Relaxed crystal structures

CeMoO4Cl (C2/m), relaxed in r2SCAN:
{"group": "C2/m", "cell": {"a": 10.553, "b": 7.507, "c": 7.035, "beta": 106.6}, "sites": [["Ce", "4i", 0.223, 0, 0.1186], ["Mo", "4i", 0.3635, 0, 0.7346], ["O", "4i", 0.2945, 0, 0.4777], ["O", "4i", 0.464, 0, 0.2089], ["O", "8j", 0.1934, 0.3166, 0.1494], ["Cl", "4i", 0.0133, 0, 0.7624]]}

LaWO4I (Pc), relaxed in r2SCAN+U:
{"group": "Pc", "cell": {"a": 10.291, "b": 6.032, "c": 8.041, "beta": 90.05}, "sites": [["La", "2a", 0, 0.0421, 0], ["La", "2a", 0.4635, 0.4575, 0.249], ["W", "2a", 0.5954, 0.003, 0.0294], ["W", "2a", 0.8681, 0.4956, 0.7797], ["O", "2a", 0.5159, 0.2671, 0.5183], ["O", "2a", 0.5168, 0.2632, 0.9731], ["O", "2a", 0.5857, 0.0525, 0.2493], ["O", "2a", 0.6992, 0.4969, 0.745], ["O", "2a", 0.7644, 0.0066, 0.4957], ["O", "2a", 0.8776, 0.4469, 0.9998], ["O", "2a", 0.9465, 0.2333, 0.2689], ["O", "2a", 0.948, 0.2365, 0.7241], ["I", "2a", 0.1957, 0.5028, 0.9977], ["I", "2a", 0.2677, -0.0027, 0.2476]]}

TmCrO4Cl (C2/m), relaxed in r2SCAN:
{"group": "C2/m", "cell": {"a": 9.789, "b": 6.999, "c": 6.524, "beta": 105.45}, "sites": [["Tm", "4i", 0.2244, 0, 0.1127], ["Cr", "4i", 0.3613, 0, 0.7304], ["O", "4i", 0.2869, 0, 0.4786], ["O", "4i", 0.4684, 0, 0.2276], ["O", "8j", 0.1911, 0.3154, 0.1472], ["Cl", "4i", 0.0143, 0, 0.761]]}

ScCrO4Cl (C2/m), relaxed in r2SCAN:
{"group": "C2/m", "cell": {"a": 9.549, "b": 6.77, "c": 6.415, "beta": 106.28}, "sites": [["Sc", "4i", 0.2227, 0, 0.11], ["Cr", "4i", 0.361, 0, 0.7292], ["O", "4i", 0.2858, 0, 0.4714], ["O", "4i", 0.4633, 0, 0.2223], ["O", "8j", 0.194, 0.3088, 0.1494], ["Cl", "4i", 0.0141, 0, 0.7657]]}

ScCrO4Cl (P-1), relaxed in r2SCAN:
{"group": "P-1", "cell": {"a": 5.59, "b": 6.105, "c": 6.473, "alpha": 105.48, "beta": 100.62, "gamma": 71.04}, "sites": [["Sc", "2i", 0.2437, 0.1959, 0.133], ["Cr", "2i", 0.3752, 0.3573, 0.7292], ["O", "2i", 0.34, 0.2371, 0.4749], ["O", "2i", 0.4293, 0.486, 0.2305], ["O", "2i", 0.8985, 0.4766, 0.1866], ["O", "2i", 0.5135, 0.8546, 0.1221], ["Cl", "2i", 0.0278, 0.0171, 0.7687]]}

TmMoO4Br (C2/m), relaxed in r2SCAN:
{"group": "C2/m", "cell": {"a": 10.356, "b": 7.095, "c": 6.817, "beta": 107.17}, "sites": [["Tm", "4i", 0.2317, 0, 0.117], ["Mo", "4i", 0.3645, 0, 0.7334], ["O", "4i", 0.3007, 0, 0.4664], ["O", "4i", 0.4584, 0, 0.1963], ["O", "8j", 0.1987, 0.3081, 0.1516], ["Br", "4i", 0.0105, 0, 0.7546]]}
